Relaxed surfaces of NiFe2O4 (Imma)

Miller indices refer to the conventional cell with roughly a = 5.9 Å, b = 5.9 Å, c = 8.3 Å. A slab's termination, or an adsorbate's site, needn't be the most stable one. Unless it was free, the lattice is the bulk crystal's, which may come from another functional.

A (110) slab with CH3 added as an adsorbate (1 C, 16 Fe, 3 H, 8 Ni and 32 O atoms, net moment 17 μB), relaxed in r2SCAN+U with the first 15 atoms held:
60
Lattice="8.333 0 0 0 8.368 0 0 0 22.5079" pbc="T T F"
Fe 3.81 1.675 6.71
O 6.043 1.935 6.746
O 3.985 4.018 6.747
O 8.179 0.064 6.818
O 2.128 6.144 6.845
O 4.253 8.269 6.794
Ni 8.25 2.036 6.904
O 2.019 2.135 6.881
O 0.123 3.955 6.933
Ni 4.095 6.202 6.921
Fe 1.967 4.262 6.976
O 6.055 6.395 6.989
Fe 6.298 8.3 6.963
Fe 5.376 3.342 7.809
Fe 1 7.299 7.79
O 4.083 2.024 8.746
Fe 1.993 2.032 8.947
O 0.026 2.11 8.942
O 4.225 6.251 8.94
Fe 6.279 6.268 8.917
O 6.188 8.291 8.937
O 2.088 0.038 8.967
O 2.043 4.063 8.955
Ni 0.009 4.185 8.97
O 8.266 6.239 8.986
Ni 4.143 8.281 8.97
O 6.321 4.267 9.094
Fe 7.281 1.018 10.004
Fe 3.139 5.179 10.002
O 2.137 1.999 10.94
O 4.103 0.024 11.009
Ni 4.151 2.04 11.018
O 6.259 6.206 11.045
O 2.052 6.304 11.037
Ni 8.33 6.305 11.04
O 6.178 2.144 11.056
O 4.216 4.068 11.079
Fe 6.205 4.216 11.084
O 0.051 8.335 11.061
Fe 2.093 8.341 11.073
O 8.239 4.22 11.182
Fe 1.131 3.054 12.148
Fe 5.187 7.326 12.2
Fe 6.311 1.969 12.996
Fe 2.161 6.276 13.012
O 1.954 8.207 12.984
Ni 8.317 0.028 13.083
O 6.127 3.986 13.12
Ni 4.099 4.227 13.093
O 6.302 0.098 13.187
O 8.222 2.128 13.224
O 4.298 2.223 13.233
O 2.058 4.291 13.211
O 4.066 6.203 13.187
O 0.182 6.386 13.213
Fe 7.844 4.686 13.424
H 3.057 0.875 14.216
C 3.764 1.67 14.452
H 3.251 2.458 15.013
H 4.576 1.266 15.065

A (110) slab with CH3 added as an adsorbate (1 C, 16 Fe, 3 H, 8 Ni and 32 O atoms, net moment 15 μB), relaxed in r2SCAN+U with the first 15 atoms held:
60
Lattice="8.333 0 0 0 8.368 0 0 0 22.5079" pbc="T T F"
Fe 3.81 1.675 6.71
O 6.043 1.935 6.746
O 3.985 4.018 6.747
O 8.179 0.064 6.818
O 2.128 6.144 6.845
O 4.253 8.269 6.794
Ni 8.25 2.036 6.904
O 2.019 2.135 6.881
O 0.123 3.955 6.933
Ni 4.095 6.202 6.921
Fe 1.967 4.262 6.976
O 6.055 6.395 6.989
Fe 6.298 8.3 6.963
Fe 5.376 3.342 7.809
Fe 1 7.299 7.79
O 4.078 2.022 8.735
Fe 1.999 2.023 8.933
O 4.216 6.258 8.939
Fe 6.272 6.277 8.925
O 6.189 8.303 8.94
O 2.085 0.027 8.977
O 0.033 2.114 8.952
O 2.032 4.06 8.961
Ni 0.005 4.185 8.957
O 8.271 6.233 8.982
Ni 4.145 8.288 8.982
O 6.327 4.277 9.083
Fe 7.258 1.046 10.027
Fe 3.125 5.192 9.993
O 2.168 1.959 10.928
O 4.095 0.016 11.034
O 6.184 2.196 11.04
O 6.261 6.212 11.008
O 2.031 6.304 11.048
Ni 8.313 6.298 11.017
Ni 4.18 2.031 11.066
O 4.187 4.08 11.07
Fe 6.164 4.185 11.073
O 0.032 8.339 11.082
Fe 2.086 8.322 11.073
O 8.257 4.233 11.26
Fe 1.249 3.027 12.129
Fe 5.216 7.324 12.209
Fe 2.156 6.274 13.023
O 1.844 8.181 13.007
Fe 6.353 1.987 13.126
O 6.115 4.22 13.094
Ni 4.118 4.279 13.089
Ni 8.236 8.231 13.087
O 6.323 0.032 13.245
O 4.285 2.289 13.208
O 2.083 4.308 13.193
O 4.036 6.242 13.193
O 0.133 6.237 13.265
O 8.252 2.518 13.394
Fe 7.897 4.501 13.367
H 3.008 0.939 14.153
C 3.72 1.724 14.403
H 4.511 1.295 15.028
H 3.204 2.501 14.974

A (110) slab with CH3 added as an adsorbate (1 C, 16 Fe, 3 H, 8 Ni and 32 O atoms, net moment 15 μB), relaxed in r2SCAN+U with the first 15 atoms held:
60
Lattice="8.333 0 0 0 8.368 0 0 0 22.5079" pbc="T T F"
Fe 3.81 1.675 6.71
O 6.043 1.935 6.746
O 3.985 4.018 6.747
O 8.179 0.064 6.818
O 2.128 6.144 6.845
O 4.253 8.269 6.794
Ni 8.25 2.036 6.904
O 2.019 2.135 6.881
O 0.123 3.955 6.933
Ni 4.095 6.202 6.921
Fe 1.967 4.262 6.976
O 6.055 6.395 6.989
Fe 6.298 8.3 6.963
Fe 5.376 3.342 7.809
Fe 1 7.299 7.79
O 4.087 2.026 8.74
O 2.094 0.033 8.918
O 2.027 4.062 8.948
O 4.218 6.26 8.942
Fe 6.268 6.279 8.914
Fe 2.003 2 8.953
O 0.028 2.113 8.958
Ni 0.008 4.185 8.952
O 8.261 6.237 8.997
Ni 4.143 8.289 8.984
O 6.2 8.297 8.952
O 6.328 4.271 9.097
Fe 7.294 1.019 10.036
Fe 3.103 5.198 9.985
O 2.169 2.03 10.924
O 4.11 0.015 11.042
Ni 4.17 2.062 11.045
O 6.252 6.21 11.042
Ni 8.302 6.337 11.027
O 6.2 2.173 11.059
O 4.2 4.133 11.075
Fe 6.16 4.216 11.063
O 2.004 6.255 11.081
Fe 2.112 8.326 11.088
O 0.071 8.365 11.15
O 8.222 4.221 11.289
Fe 1.148 2.904 12.158
Fe 5.154 7.296 12.205
Fe 6.125 1.982 13.03
Fe 2.103 6.238 12.998
Ni 8.197 0.047 13.143
O 4.282 2.301 13.089
O 6.189 4.109 13.146
Ni 4.092 4.215 13.107
O 6.242 0.09 13.199
O 3.981 6.186 13.208
O 0.066 6.376 13.201
O 8.136 2.172 13.264
O 1.79 4.286 13.307
Fe 7.966 4.598 13.302
O 1.862 8.234 13.346
H 3.534 0.242 14.523
C 2.458 0.415 14.524
H 2.289 1.491 14.558
H 2.013 8.319 15.413

A (110) slab with CH3 added as an adsorbate (1 C, 16 Fe, 3 H, 8 Ni and 32 O atoms, net moment 15 μB), relaxed in r2SCAN+U with the first 15 atoms held:
60
Lattice="8.333 0 0 0 8.368 0 0 0 22.5079" pbc="T T F"
Fe 3.81 1.675 6.71
O 6.043 1.935 6.746
O 3.985 4.018 6.747
O 8.179 0.064 6.818
O 2.128 6.144 6.845
O 4.253 8.269 6.794
Ni 8.25 2.036 6.904
O 2.019 2.135 6.881
O 0.123 3.955 6.933
Ni 4.095 6.202 6.921
Fe 1.967 4.262 6.976
O 6.055 6.395 6.989
Fe 6.298 8.3 6.963
Fe 5.376 3.342 7.809
Fe 1 7.299 7.79
O 4.08 2.02 8.733
Fe 2.003 2.027 8.941
O 0.031 2.112 8.949
O 4.218 6.261 8.937
Fe 6.267 6.272 8.918
O 6.194 8.297 8.946
O 2.089 0.028 8.976
O 2.032 4.062 8.957
Ni 0.008 4.186 8.96
O 8.262 6.239 8.982
Ni 4.146 8.287 8.98
O 6.328 4.269 9.091
Fe 7.289 1.022 10.019
Fe 3.101 5.215 10.002
O 2.163 1.953 10.915
O 4.084 0.004 11.04
Ni 4.168 2.062 11.04
O 6.192 2.165 11.035
O 6.259 6.209 11.025
O 2.012 6.338 11.024
Ni 8.316 6.328 11.02
O 4.199 4.129 11.066
Fe 6.17 4.213 11.073
Fe 2.116 8.287 11.071
O 0.086 8.36 11.102
O 8.235 4.21 11.248
Fe 1.113 2.857 12.142
Fe 5.152 7.267 12.212
Fe 6.13 1.974 13.014
Ni 8.186 0.049 13.1
O 4.294 2.312 13.071
O 6.234 4.106 13.122
Ni 4.12 4.22 13.1
Fe 2.113 6.247 13.101
O 1.864 0.001 13.181
O 6.228 0.082 13.176
O 8.106 2.108 13.224
O 4.024 6.165 13.219
O 0.067 6.409 13.181
O 1.708 4.195 13.325
Fe 8.019 4.626 13.296
H 3.517 0.359 14.391
C 2.441 0.517 14.386
H 2.251 1.586 14.481
H 1.988 8.366 15.241

A (110) slab with CH3 added as an adsorbate (1 C, 16 Fe, 3 H, 8 Ni and 32 O atoms, net moment 17 μB), relaxed in r2SCAN+U with the first 15 atoms held:
60
Lattice="8.333 0 0 0 8.368 0 0 0 22.5079" pbc="T T F"
Fe 3.81 1.675 6.71
O 6.043 1.935 6.746
O 3.985 4.018 6.747
O 8.179 0.064 6.818
O 2.128 6.144 6.845
O 4.253 8.269 6.794
Ni 8.25 2.036 6.904
O 2.019 2.135 6.881
O 0.123 3.955 6.933
Ni 4.095 6.202 6.921
Fe 1.967 4.262 6.976
O 6.055 6.395 6.989
Fe 6.298 8.3 6.963
Fe 5.376 3.342 7.809
Fe 1 7.299 7.79
O 4.078 2.033 8.73
Fe 2.002 2.028 8.936
O 4.215 6.249 8.945
Fe 6.274 6.276 8.93
O 6.196 8.299 8.937
O 2.071 0.031 8.975
O 0.031 2.118 8.951
O 2.036 4.067 8.963
Ni 0.012 4.185 8.961
O 8.279 6.231 8.994
Ni 4.142 8.289 8.964
O 6.332 4.254 9.099
Fe 7.279 1.024 10.013
Fe 3.117 5.196 10.015
O 2.156 1.986 10.921
O 4.083 0.058 10.962
O 6.298 6.189 11.008
Ni 8.322 6.333 11.032
Ni 4.176 2.062 11.06
O 6.208 2.155 11.08
O 4.203 4.13 11.122
Fe 6.174 4.25 11.071
O 2.047 6.303 11.108
Fe 2.121 8.333 11.083
O 0.028 8.353 11.113
O 8.251 4.21 11.302
Fe 1.181 2.871 12.209
Fe 5.005 7.223 12.217
Fe 6.174 2.06 13.02
O 1.943 8.233 13.023
Ni 8.321 0.057 13.126
O 4.326 2.256 13.125
Fe 2.144 6.315 13.093
O 6.238 4.093 13.172
Ni 4.097 4.17 13.173
O 8.163 2.118 13.261
O 1.758 4.288 13.327
Fe 8.022 4.632 13.295
O 0.093 6.406 13.267
O 3.971 6.08 13.405
O 6.305 0.082 13.469
C 5.959 8.233 14.847
H 4.934 0.194 15.032
H 6.032 7.17 15.085
H 6.641 0.431 15.493

A (110) slab with CH3 added as an adsorbate (1 C, 16 Fe, 3 H, 8 Ni and 32 O atoms, net moment 17 μB), relaxed in r2SCAN+U with the first 15 atoms held:
60
Lattice="8.333 0 0 0 8.368 0 0 0 22.5079" pbc="T T F"
Fe 3.81 1.675 6.71
O 6.043 1.935 6.746
O 3.985 4.018 6.747
O 8.179 0.064 6.818
O 2.128 6.144 6.845
O 4.253 8.269 6.794
Ni 8.25 2.036 6.904
O 2.019 2.135 6.881
O 0.123 3.955 6.933
Ni 4.095 6.202 6.921
Fe 1.967 4.262 6.976
O 6.055 6.395 6.989
Fe 6.298 8.3 6.963
Fe 5.376 3.342 7.809
Fe 1 7.299 7.79
O 4.08 2.02 8.735
O 0.034 2.105 8.941
O 4.228 6.254 8.941
Fe 6.284 6.266 8.906
O 6.193 8.289 8.938
O 2.083 0.033 8.98
Fe 2.004 2.031 8.952
O 2.042 4.063 8.954
Ni 0.013 4.181 8.973
O 8.269 6.241 8.997
Ni 4.143 8.284 8.963
O 6.326 4.266 9.094
Fe 7.295 1.012 10.003
Fe 3.13 5.185 9.998
O 2.134 1.993 10.944
O 4.113 0.004 10.999
O 6.266 6.212 11.043
Ni 4.166 2.049 11.057
O 6.205 2.129 11.057
O 4.228 4.103 11.065
Fe 6.211 4.214 11.081
Ni 0 6.302 11.054
O 2.05 6.31 11.054
O 0.032 8.332 11.109
Fe 2.097 8.351 11.098
O 8.242 4.208 11.194
Fe 5.108 7.243 12.135
Fe 1.104 2.988 12.178
Fe 6.177 2.063 13.008
Fe 2.145 6.272 13.027
O 2 8.215 13.009
Ni 0.038 0.046 13.121
O 4.325 2.19 13.097
Ni 4.062 4.141 13.099
O 6.153 4.054 13.129
O 1.978 4.283 13.229
O 4.052 6.154 13.187
O 0.175 6.41 13.246
O 8.152 2.086 13.252
Fe 7.924 4.647 13.429
O 6.259 8.357 13.376
C 5.918 8.132 14.762
H 4.875 0.038 14.931
H 6.068 7.081 15.011
H 6.565 0.378 15.397

A (110) slab with CH3 added as an adsorbate (1 C, 16 Fe, 3 H, 8 Ni and 32 O atoms, net moment 15 μB), relaxed in r2SCAN+U with the first 15 atoms held:
60
Lattice="8.333 0 0 0 8.368 0 0 0 22.5079" pbc="T T F"
Fe 3.81 1.675 6.71
O 6.043 1.935 6.746
O 3.985 4.018 6.747
O 8.179 0.064 6.818
O 2.128 6.144 6.845
O 4.253 8.269 6.794
Ni 8.25 2.036 6.904
O 2.019 2.135 6.881
O 0.123 3.955 6.933
Ni 4.095 6.202 6.921
Fe 1.967 4.262 6.976
O 6.055 6.395 6.989
Fe 6.298 8.3 6.963
Fe 5.376 3.342 7.809
Fe 1 7.299 7.79
O 4.075 2.022 8.754
Fe 1.991 2.031 8.926
Ni 8.328 4.199 8.94
Fe 6.262 6.26 8.944
O 6.181 8.302 8.929
O 2.083 0.032 8.979
O 0.026 2.126 8.953
O 2.027 4.064 8.967
O 6.334 4.289 9.041
O 8.271 6.242 8.994
O 4.208 6.251 8.95
Ni 4.142 8.281 8.974
Fe 7.271 1.02 9.998
Fe 3.127 5.18 10.017
O 2.162 1.975 10.924
O 4.089 0.026 11.029
Ni 4.163 2.046 11.007
O 6.27 6.309 11.035
Ni 8.304 6.338 11.026
O 6.176 2.101 11.077
O 4.158 4.077 11.139
Fe 6.162 4.206 11.087
O 2.028 6.304 11.069
Fe 2.092 8.328 11.068
O 0.057 8.359 11.077
O 8.245 4.247 11.328
Fe 1.225 2.997 12.145
Fe 5.208 7.355 12.207
Fe 6.302 2.033 12.993
Fe 2.151 6.307 13.033
O 1.9 8.207 13.013
Ni 8.28 0.043 13.091
Ni 4.115 4.272 13.141
O 6.296 0.157 13.229
O 8.242 2.21 13.239
O 4.275 2.273 13.223
O 4.047 6.231 13.203
O 1.965 4.321 13.274
Fe 7.914 4.616 13.301
O 0.097 6.356 13.25
O 6.173 4.037 13.355
H 3.875 0.578 14.365
C 3.742 1.657 14.402
H 2.676 1.867 14.489
H 4.259 2.056 15.284

A (110) slab with CH3 added as an adsorbate (1 C, 16 Fe, 3 H, 8 Ni and 32 O atoms, net moment 17 μB), relaxed in r2SCAN+U with the first 15 atoms held:
60
Lattice="8.333 0 0 0 8.368 0 0 0 22.5079" pbc="T T F"
Fe 3.81 1.675 6.71
O 6.043 1.935 6.746
O 3.985 4.018 6.747
O 8.179 0.064 6.818
O 2.128 6.144 6.845
O 4.253 8.269 6.794
Ni 8.25 2.036 6.904
O 2.019 2.135 6.881
O 0.123 3.955 6.933
Ni 4.095 6.202 6.921
Fe 1.967 4.262 6.976
O 6.055 6.395 6.989
Fe 6.298 8.3 6.963
Fe 5.376 3.342 7.809
Fe 1 7.299 7.79
O 4.073 2.02 8.735
O 0.035 2.099 8.942
Fe 2.001 2.052 8.944
O 4.221 6.265 8.934
Fe 6.279 6.265 8.92
O 6.201 8.29 8.944
O 2.092 0.033 8.985
O 2.039 4.07 8.958
Ni 0.005 4.183 8.972
O 8.272 6.245 8.99
Ni 4.156 8.288 8.97
O 6.323 4.271 9.087
Fe 7.305 1.005 10.021
Fe 3.126 5.205 9.994
O 2.122 1.978 10.944
Ni 4.163 2.056 11.023
O 6.199 2.14 11.02
O 4.21 4.113 11.041
O 6.259 6.201 11.037
Ni 8.32 6.302 11.045
Fe 2.115 8.355 11.025
O 4.083 8.363 11.019
Fe 6.195 4.194 11.09
O 2.044 6.333 11.07
O 0.103 8.331 11.1
O 8.238 4.218 11.17
Fe 1.055 2.984 12.144
Fe 5.156 7.273 12.201
Fe 6.135 1.939 13.002
O 4.28 2.204 13.034
Fe 2.138 6.136 13.009
Ni 8.242 0.021 13.102
O 6.131 4.008 13.109
Ni 4.081 4.139 13.081
O 1.952 8.227 13.149
O 6.267 0.039 13.166
O 8.146 2.078 13.22
O 1.98 4.227 13.221
O 4.01 6.162 13.204
O 0.197 6.386 13.229
Fe 7.85 4.658 13.428
H 3.602 0.254 14.359
C 2.519 0.364 14.361
H 2.283 1.422 14.472
H 2.094 8.177 15.208

A (110) slab with CH3 added as an adsorbate (1 C, 16 Fe, 3 H, 8 Ni and 32 O atoms, net moment 17 μB), relaxed in r2SCAN+U with the first 15 atoms held:
60
Lattice="8.333 0 0 0 8.368 0 0 0 22.5079" pbc="T T F"
Fe 3.81 1.675 6.71
O 6.043 1.935 6.746
O 3.985 4.018 6.747
O 8.179 0.064 6.818
O 2.128 6.144 6.845
O 4.253 8.269 6.794
Ni 8.25 2.036 6.904
O 2.019 2.135 6.881
O 0.123 3.955 6.933
Ni 4.095 6.202 6.921
Fe 1.967 4.262 6.976
O 6.055 6.395 6.989
Fe 6.298 8.3 6.963
Fe 5.376 3.342 7.809
Fe 1 7.299 7.79
O 4.074 2.02 8.735
O 0.036 2.102 8.94
Fe 2.002 2.051 8.95
O 4.222 6.263 8.935
Fe 6.279 6.264 8.921
O 6.202 8.289 8.943
O 2.092 0.032 8.986
O 2.038 4.071 8.958
Ni 0.005 4.183 8.961
O 8.274 6.241 8.989
Ni 4.156 8.287 8.969
O 6.327 4.269 9.085
Fe 7.31 1.003 10.016
Fe 3.127 5.203 9.995
O 2.121 1.977 10.947
Ni 4.166 2.053 11.018
O 6.205 2.137 11.017
O 4.214 4.109 11.037
O 6.262 6.199 11.035
Ni 8.324 6.294 11.045
Fe 2.116 8.352 11.032
O 4.083 8.364 11.015
Fe 6.197 4.19 11.087
O 2.048 6.33 11.073
O 0.105 8.326 11.094
O 8.239 4.213 11.186
Fe 1.061 2.982 12.159
Fe 5.155 7.272 12.196
Fe 6.153 1.932 12.996
O 4.295 2.205 13.025
Fe 2.137 6.133 13.016
Ni 8.241 0.013 13.095
O 6.123 4.005 13.108
Ni 4.081 4.14 13.081
O 6.269 0.033 13.159
O 8.15 2.066 13.227
O 2.003 4.221 13.219
O 4.013 6.163 13.2
O 0.195 6.381 13.219
O 1.946 8.223 13.155
Fe 7.831 4.667 13.425
H 3.193 1.157 14.188
C 2.486 0.354 14.396
H 3.004 7.915 14.926
H 1.667 0.725 15.02

A (110) slab with CH3 added as an adsorbate (1 C, 16 Fe, 3 H, 8 Ni and 32 O atoms, net moment 17 μB), relaxed in r2SCAN+U with the first 15 atoms held:
60
Lattice="8.333 0 0 0 8.368 0 0 0 22.5079" pbc="T T F"
Fe 3.81 1.675 6.71
O 6.043 1.935 6.746
O 3.985 4.018 6.747
O 8.179 0.064 6.818
O 2.128 6.144 6.845
O 4.253 8.269 6.794
Ni 8.25 2.036 6.904
O 2.019 2.135 6.881
O 0.123 3.955 6.933
Ni 4.095 6.202 6.921
Fe 1.967 4.262 6.976
O 6.055 6.395 6.989
Fe 6.298 8.3 6.963
Fe 5.376 3.342 7.809
Fe 1 7.299 7.79
O 4.08 2.022 8.748
Fe 1.994 2.03 8.946
O 0.027 2.109 8.943
O 4.224 6.251 8.942
Fe 6.279 6.269 8.914
O 6.186 8.291 8.939
O 2.088 0.038 8.97
O 2.041 4.062 8.956
Ni 0.008 4.183 8.966
O 8.265 6.239 8.985
Ni 4.14 8.282 8.969
O 6.319 4.267 9.095
Fe 7.28 1.017 10.003
Fe 3.137 5.18 10.001
O 2.132 2.004 10.946
O 4.1 0.023 11.007
Ni 4.146 2.04 11.025
O 6.261 6.203 11.047
O 2.05 6.306 11.038
Ni 8.331 6.304 11.037
O 6.177 2.142 11.057
O 4.217 4.071 11.079
Fe 6.203 4.213 11.082
O 0.048 8.336 11.065
Fe 2.089 8.346 11.083
O 8.228 4.223 11.182
Fe 1.113 3.065 12.14
Fe 5.186 7.325 12.188
Fe 6.312 1.961 12.992
Fe 2.168 6.279 13.01
O 1.963 8.206 12.993
Ni 8.32 0.025 13.088
O 6.117 3.974 13.131
Ni 4.091 4.222 13.095
O 6.298 0.093 13.183
O 8.219 2.129 13.231
O 4.278 2.213 13.211
O 2.055 4.296 13.202
O 4.075 6.2 13.188
O 0.183 6.384 13.21
Fe 7.82 4.701 13.45
H 2.607 1.734 14.361
C 3.691 1.66 14.393
H 3.964 0.61 14.493
H 4.055 2.214 15.266

A (110) slab with CH3 added as an adsorbate (1 C, 16 Fe, 3 H, 8 Ni and 32 O atoms, net moment 17 μB), relaxed in r2SCAN+U with the first 15 atoms held:
60
Lattice="8.333 0 0 0 8.368 0 0 0 22.5079" pbc="T T F"
Fe 3.81 1.675 6.71
O 6.043 1.935 6.746
O 3.985 4.018 6.747
O 8.179 0.064 6.818
O 2.128 6.144 6.845
O 4.253 8.269 6.794
Ni 8.25 2.036 6.904
O 2.019 2.135 6.881
O 0.123 3.955 6.933
Ni 4.095 6.202 6.921
Fe 1.967 4.262 6.976
O 6.055 6.395 6.989
Fe 6.298 8.3 6.963
Fe 5.376 3.342 7.809
Fe 1 7.299 7.79
O 4.083 2.024 8.745
Fe 1.994 2.031 8.945
O 0.026 2.11 8.942
O 4.225 6.25 8.941
Fe 6.279 6.268 8.915
O 6.188 8.289 8.938
O 2.088 0.038 8.968
O 2.042 4.064 8.956
Ni 0.009 4.185 8.97
O 8.265 6.24 8.987
Ni 4.143 8.28 8.97
O 6.319 4.266 9.096
Fe 7.283 1.017 10.002
Fe 3.137 5.181 10.003
O 2.138 2.001 10.939
O 4.106 0.022 11.008
Ni 4.151 2.038 11.02
O 6.26 6.205 11.046
O 2.052 6.307 11.04
Ni 8.33 6.307 11.041
O 6.18 2.143 11.055
O 4.214 4.07 11.082
Fe 6.201 4.216 11.084
O 0.052 8.337 11.063
Fe 2.095 8.344 11.078
O 8.235 4.223 11.18
Fe 1.129 3.059 12.138
Fe 5.188 7.324 12.196
Fe 6.316 1.968 12.992
Fe 2.161 6.285 13.015
O 1.962 8.214 12.989
Ni 8.323 0.029 13.084
O 6.123 3.98 13.128
Ni 4.093 4.226 13.096
O 6.302 0.099 13.183
O 8.226 2.132 13.225
O 4.288 2.212 13.212
O 2.052 4.295 13.207
O 4.067 6.202 13.19
O 0.18 6.387 13.216
Fe 7.846 4.682 13.425
H 3.892 0.562 14.418
C 3.715 1.636 14.389
H 2.639 1.805 14.411
H 4.169 2.103 15.273

A (110) slab with CH3 added as an adsorbate (1 C, 16 Fe, 3 H, 8 Ni and 32 O atoms, net moment 17 μB), relaxed in r2SCAN+U with the first 15 atoms held:
60
Lattice="8.333 0 0 0 8.368 0 0 0 22.5079" pbc="T T F"
Fe 3.81 1.675 6.71
O 6.043 1.935 6.746
O 3.985 4.018 6.747
O 8.179 0.064 6.818
O 2.128 6.144 6.845
O 4.253 8.269 6.794
Ni 8.25 2.036 6.904
O 2.019 2.135 6.881
O 0.123 3.955 6.933
Ni 4.095 6.202 6.921
Fe 1.967 4.262 6.976
O 6.055 6.395 6.989
Fe 6.298 8.3 6.963
Fe 5.376 3.342 7.809
Fe 1 7.299 7.79
O 4.081 2.027 8.746
O 0.02 2.095 8.935
O 2.055 4.066 8.949
Fe 6.285 6.263 8.904
O 6.188 8.276 8.946
O 2.082 0.044 8.971
Fe 1.989 2.039 8.976
Ni 0.015 4.177 8.963
O 8.261 6.241 8.984
O 4.244 6.255 8.95
Ni 4.134 8.287 8.95
O 6.318 4.275 9.089
Fe 7.296 0.998 10.007
Fe 3.156 5.167 10.001
O 4.077 0.056 10.966
O 2.096 2.031 10.98
Ni 4.134 2.053 11.02
Ni 0.034 6.268 11.034
O 2.082 6.295 11.047
O 6.189 2.107 11.081
O 4.256 4.06 11.052
Fe 6.264 4.148 11.067
O 8.248 4.208 11.072
O 0.059 8.3 11.057
Fe 2.076 8.357 11.094
O 6.281 6.181 11.18
Fe 1.046 3.142 12.191
Fe 5.11 7.401 12.16
Fe 6.368 1.958 13.029
Fe 2.164 6.22 13.027
O 2.023 8.157 12.996
Ni 0.045 0.027 13.074
O 6.119 3.981 13.13
Ni 4.108 4.176 13.055
O 6.31 0.041 13.212
O 8.248 2.028 13.189
O 4.331 2.16 13.207
O 2.143 4.288 13.164
O 4.142 6.185 13.217
O 0.17 6.402 13.215
Fe 6.826 5.691 13.403
C 3.714 1.638 14.387
H 2.637 1.793 14.353
H 3.902 0.57 14.481
H 4.122 2.157 15.265

A (110) slab (16 Fe, 8 Ni and 32 O atoms, net moment 16 μB), relaxed in r2SCAN+U with the first 15 atoms held:
56
Lattice="8.333 0 0 0 8.368 0 0 0 22.5079" pbc="T T F"
Fe 3.81 1.675 6.71
O 6.043 1.935 6.746
O 3.985 4.018 6.747
O 8.179 0.064 6.818
O 2.128 6.144 6.845
O 4.253 8.269 6.794
Ni 8.25 2.036 6.904
O 2.019 2.135 6.881
O 0.123 3.955 6.933
Ni 4.095 6.202 6.921
Fe 1.967 4.262 6.976
O 6.055 6.395 6.989
Fe 6.298 8.3 6.963
Fe 5.376 3.342 7.809
Fe 1 7.299 7.79
O 4.08 2.021 8.731
Fe 2.001 2.022 8.933
O 0.032 2.116 8.946
O 4.218 6.255 8.938
Fe 6.271 6.274 8.92
O 6.191 8.295 8.94
O 2.087 0.026 8.973
O 2.033 4.061 8.958
Ni 0.009 4.184 8.962
O 8.267 6.233 8.991
Ni 4.145 8.284 8.977
O 6.329 4.268 9.096
Fe 7.278 1.032 10.012
Fe 3.112 5.201 9.997
O 2.163 1.965 10.915
Ni 4.176 2.049 11.047
O 6.253 6.207 11.037
Ni 8.31 6.319 11.032
O 4.101 8.366 11.02
O 6.198 2.171 11.052
O 4.198 4.117 11.066
Fe 6.167 4.21 11.076
O 2.025 6.304 11.069
O 0.052 8.347 11.07
Fe 2.105 8.326 11.089
O 8.247 4.21 11.278
Fe 1.205 2.891 12.194
Fe 5.166 7.301 12.219
Fe 6.132 1.971 13.034
Fe 2.132 6.301 13.046
O 1.891 8.205 13.02
Ni 8.262 0.036 13.088
O 4.288 2.278 13.077
O 6.191 4.098 13.128
Ni 4.085 4.196 13.106
O 6.292 0.089 13.164
O 4.012 6.166 13.193
O 0.081 6.34 13.211
O 8.15 2.211 13.257
O 1.858 4.302 13.268
Fe 7.978 4.565 13.298
